Relaxed crystal structures

Li2MnF4 (C2/c), relaxed in r2SCAN+U+rVV10:
{"group": "C2/c", "cell": {"a": 10.092, "b": 5.617, "c": 5.271, "beta": 94.25}, "sites": [["Li", "8f", 0.2084, 0.1448, 0.2821], ["Mn", "4e", 0, 0.6659, 0.25], ["F", "8f", 0.1204, 0.3891, 0.0907], ["F", "8f", 0.1473, 0.127, 0.6087]]}

LiMnF4 (P21/c), relaxed in r2SCAN+U+rVV10:
{"group": "P2_1/c", "cell": {"a": 5.371, "b": 4.592, "c": 5.696, "beta": 113.57}, "sites": [["Mn", "2a", 0, 0, 0], ["Li", "2d", 0.5, 0, 0.5], ["F", "4e", 0.8464, 0.2837, 0.1379], ["F", "4e", 0.3273, 0.1885, 0.1433]]}

NaMnF4 (C2/m), relaxed in r2SCAN+U+rVV10:
{"group": "C2/m", "cell": {"a": 7.047, "b": 6.695, "c": 3.225, "beta": 93.5}, "sites": [["Na", "2a", 0, 0, 0], ["Mn", "2d", 0, 0.5, 0.5], ["F", "4h", 0, 0.228, 0.5], ["F", "4i", 0.3209, 0, 0.0417]]}

CaMnF5 (C2/c), relaxed in r2SCAN+U+rVV10:
{"group": "C2/c", "cell": {"a": 8.982, "b": 6.357, "c": 7.835, "beta": 116.22}, "sites": [["Mn", "4a", 0, 0, 0], ["Ca", "4e", 0, 0.5452, 0.25], ["F", "4e", 0, 0.906, 0.25], ["F", "8f", -0.0126, 0.2978, 0.0308], ["F", "8f", 0.2256, 1.0191, 0.118]]}

ZnMnF5 (C2/c), relaxed in r2SCAN+U+rVV10:
{"group": "C2/c", "cell": {"a": 7.827, "b": 7.478, "c": 7.207, "beta": 123.33}, "sites": [["Zn", "4a", 0, 0, 0], ["Mn", "4b", 0, 0.5, 0], ["F", "4e", 0, 0.0734, 0.25], ["F", "8f", 0.3161, 0.9704, 0.1933], ["F", "8f", 0.0273, 0.2666, 0.9563]]}

CuMnF5 (C2/c), relaxed in r2SCAN+U+rVV10:
{"group": "C2/c", "cell": {"a": 7.884, "b": 7.37, "c": 6.993, "beta": 121.11}, "sites": [["Cu", "4a", 0, 0, 0], ["Mn", "4b", 0, 0.5, 0], ["F", "4e", 0, 0.0724, 0.25], ["F", "8f", 0.3205, 0.9707, 0.1933], ["F", "8f", 0.023, 0.2598, 0.9538]]}

AgMnF5 (P-1), relaxed in r2SCAN+U+rVV10:
{"group": "P-1", "cell": {"a": 5.191, "b": 5.326, "c": 7.453, "alpha": 108.79, "beta": 106.55, "gamma": 92.74}, "sites": [["Ag", "1a", 0, 0, 0], ["Ag", "1h", 0.5, 0.5, 0.5], ["Mn", "1b", 0, 0, 0.5], ["Mn", "1e", 0.5, 0.5, 0], ["F", "2i", 0.075, 0.2098, 0.3653], ["F", "2i", 0.2174, 0.6856, 0.0307], ["F", "2i", 0.2504, 0.2315, 0.7314], ["F", "2i", 0.2638, 0.8078, 0.4438], ["F", "2i", 0.3984, 0.2875, 0.1309]]}

RbMnF4 (P-1), relaxed in r2SCAN+U+rVV10:
{"group": "P-1", "cell": {"a": 3.283, "b": 4.65, "c": 7.2, "alpha": 59.22, "beta": 96.73, "gamma": 74.64}, "sites": [["Mn", "1a", 0, 0, 0], ["Rb", "1b", 0, 0, 0.5], ["F", "2i", 0.3806, 0.1819, 0.0853], ["F", "2i", 0.2031, 0.6061, 0.2915]]}

KMnF4 (P-1), relaxed in r2SCAN+U+rVV10:
{"group": "P-1", "cell": {"a": 3.235, "b": 4.554, "c": 6.994, "alpha": 58.35, "beta": 95.94, "gamma": 73.81}, "sites": [["Mn", "1a", 0, 0, 0], ["K", "1b", 0, 0, 0.5], ["F", "2i", 0.3863, 0.1744, 0.096], ["F", "2i", 0.2088, 0.5813, 0.3005]]}

TlMnF4 (P-1), relaxed in r2SCAN+U+rVV10:
{"group": "P-1", "cell": {"a": 3.244, "b": 4.595, "c": 7.255, "alpha": 60.05, "beta": 97.55, "gamma": 75.45}, "sites": [["Mn", "1a", 0, 0, 0], ["Tl", "1b", 0, 0, 0.5], ["F", "2i", 0.3855, 0.1917, 0.0795], ["F", "2i", 0.2026, 0.6141, 0.29]]}
